Relaxed structures from a DFT study of a vacancy of Si in Si3N4 (P63/m)

They can include metastable forms, forms that only their symmetry keeps from distorting, and reference structures, such as a clean host or a free molecule. Many lattices were held, and may come from another functional. Learned potentials proposed many of the starting structures, and made any amorphous part.

A supercell with the defect (96 N and 71 Si atoms, charge -4), relaxed in r2SCAN:
167
Lattice="0 -13.173 0 11.4082 -6.5865 0 -3.8027 6.5865 11.6245" pbc="T T T"
N 8.615 -15.322 0.73
Si 5.376 -14.69 0.735
Si 10.015 -14.302 0.721
N 1.36 -11.203 0.736
N 8.993 -11.198 0.741
Si -0.215 -10.475 0.732
Si 7.357 -10.52 0.68
N -0.007 -8.755 0.747
N 4.791 -8.735 0.735
Si 1.599 -8.119 0.728
Si 9.181 -8.126 0.658
Si 6.225 -7.752 0.705
N 1.445 -6.396 0.734
N 9.053 -6.386 0.703
N 5.193 -4.602 0.731
Si 3.607 -3.926 0.718
N 1.02 -2.169 0.731
N 3.79 -2.214 0.717
Si 2.423 -1.155 0.725
N 5.119 -13.004 0.758
N 7.597 -8.782 0.769
Si 9.002 -5.447 2.148
N 10.391 -17.573 2.187
Si 7.813 -15.848 2.176
N 6.228 -15.149 2.188
N 2.378 -13.378 2.181
N 10.001 -13.369 2.187
Si 5.205 -12.017 2.171
Si 2.219 -11.651 2.175
Si 9.812 -11.637 2.179
N 3.808 -10.977 2.19
N 6.608 -11.013 2.224
Si 4.016 -9.261 2.176
N 2.418 -8.575 2.191
N 10.031 -8.551 2.159
N 6.197 -6.792 2.177
Si 1.389 -5.434 2.182
Si 6.029 -5.07 2.172
N 0.009 -4.391 2.194
N 2.795 -4.423 2.163
N 7.623 -4.395 2.175
Si 0.199 -2.669 2.174
N 8.619 -15.344 3.632
Si 5.393 -14.686 3.649
Si 10.022 -14.324 3.634
N 5.213 -12.965 3.646
N 1.38 -11.201 3.631
N 8.995 -11.194 3.647
Si -0.206 -10.501 3.634
Si 7.4 -10.503 3.642
N -0.005 -8.782 3.642
N 7.606 -8.781 3.646
N 4.816 -8.749 3.636
Si 1.589 -8.104 3.638
Si 9.198 -8.112 3.608
Si 6.229 -7.74 3.626
N 1.408 -6.384 3.631
N 9.025 -6.383 3.619
N 5.196 -4.606 3.617
Si 3.602 -3.917 3.619
N 1.014 -2.171 3.628
N 3.803 -2.195 3.606
Si 2.421 -1.157 3.634
N 2.81 -4.429 5.037
Si 5.203 -12.033 5.111
Si 2.224 -11.658 5.084
N 3.816 -10.982 5.083
N 6.589 -10.985 5.096
Si 4.015 -9.263 5.089
N 2.423 -8.569 5.087
N -1.422 -6.792 5.086
N 6.203 -6.782 5.077
Si 1.406 -5.43 5.107
Si 8.987 -5.435 5.073
Si -1.58 -5.061 5.096
Si 6.008 -5.053 5.086
N 0.011 -4.392 5.088
N 7.613 -4.39 5.065
Si 0.214 -2.676 5.088
Si 7.8 -2.667 5.088
N -1.38 -1.985 5.065
N 6.226 -1.962 5.099
N 2.388 -0.207 5.082
N -1.013 2.166 5.082
N 8.625 -15.343 6.53
N 1.387 -11.191 6.524
N 8.969 -11.202 6.536
Si -0.198 -10.513 6.535
Si 7.391 -10.475 6.542
N -0.013 -8.801 6.538
N 7.601 -8.755 6.526
N 4.811 -8.734 6.537
Si 1.574 -8.106 6.54
Si 9.207 -8.12 6.529
Si -1.38 -7.741 6.541
Si 6.215 -7.716 6.543
N 1.319 -6.42 6.516
N 9.052 -6.394 6.52
N 5.191 -4.611 6.524
N 3.794 -2.195 6.49
N 0.99 -2.15 6.529
N 5.247 -12.972 6.561
Si 3.556 -3.932 6.582
Si 5.376 -1.537 6.602
Si 2.421 -1.165 6.556
N 2.677 -4.419 7.84
N 3.801 -10.96 7.95
N 7.683 -4.428 7.928
N 6.574 -10.927 7.971
Si 4.001 -9.26 7.99
N 2.418 -8.545 7.992
N -1.447 -6.802 7.994
N 6.178 -6.765 8.001
Si 1.407 -5.402 7.989
Si -1.614 -5.069 8.003
Si 6.037 -5.019 7.988
N -0.044 -4.407 8.002
Si 0.232 -2.704 8.004
Si 7.828 -2.71 7.978
N 6.206 -2.159 7.979
N -1.388 -2.002 7.978
N 2.34 -0.194 7.976
Si -2.376 1.127 7.983
Si 2.23 1.512 7.985
N -0.977 2.146 7.99
Si 5.203 -12.03 8.053
Si 7.358 -10.49 9.448
N -0.004 -8.787 9.441
N 7.596 -8.765 9.446
N 4.807 -8.745 9.445
Si 1.582 -8.07 9.448
Si -1.393 -7.753 9.445
Si 6.213 -7.724 9.444
N 1.35 -6.382 9.448
N -2.475 -4.633 9.448
N 5.418 -4.383 9.444
Si 5.255 -2.578 9.442
N 0.952 -2.115 9.445
N 3.742 -2.122 9.441
Si -2.201 -1.546 9.441
Si 2.458 -1.189 9.442
N -2.351 0.183 9.44
N 5.286 0.305 9.445
N 1.405 1.991 9.44
Si -0.178 2.669 9.439
N -2.773 4.373 9.443
Si 5.203 -12.028 10.836
N 3.801 -10.959 10.937
N 6.573 -10.927 10.928
Si 4 -9.259 10.901
N 2.418 -8.543 10.904
N -1.448 -6.802 10.896
N 6.178 -6.765 10.889
Si 1.406 -5.403 10.909
Si -1.614 -5.069 10.893
Si 6.037 -5.018 10.9
N -0.045 -4.407 10.899
Si 0.231 -2.705 10.885
Si 7.829 -2.71 10.908
N 6.206 -2.159 10.905
N -1.39 -2.004 10.906
N 2.341 -0.194 10.908
Si -2.376 1.128 10.898
Si 2.231 1.513 10.897
N -0.975 2.145 10.886
N 2.677 -4.419 11.045
N 7.683 -4.427 10.956
